Relaxed crystal structures

MgH2 (Pn-3m), relaxed in r2SCAN:
{"group": "Pn-3m", "origin": 1, "cell": {"a": 4.206}, "sites": [["Mg", "2a", 0, 0, 0], ["H", "4b", 0.25, 0.25, 0.25]]}

MgH2 (Fd-3m), relaxed in r2SCAN:
{"group": "Fd-3m", "origin": 2, "cell": {"a": 8.487}, "sites": [["Mg", "16d", 0.5, 0.5, 0.5], ["H", "32e", 0.2701, 0.2701, 0.2701]]}

MgH2 (I41/amd), relaxed in r2SCAN:
{"group": "I4_1/amd", "origin": 1, "cell": {"a": 3.782, "c": 9.389}, "sites": [["Mg", "4a", 0, 0, 0], ["H", "8e", 0, 0, 0.2101]]}
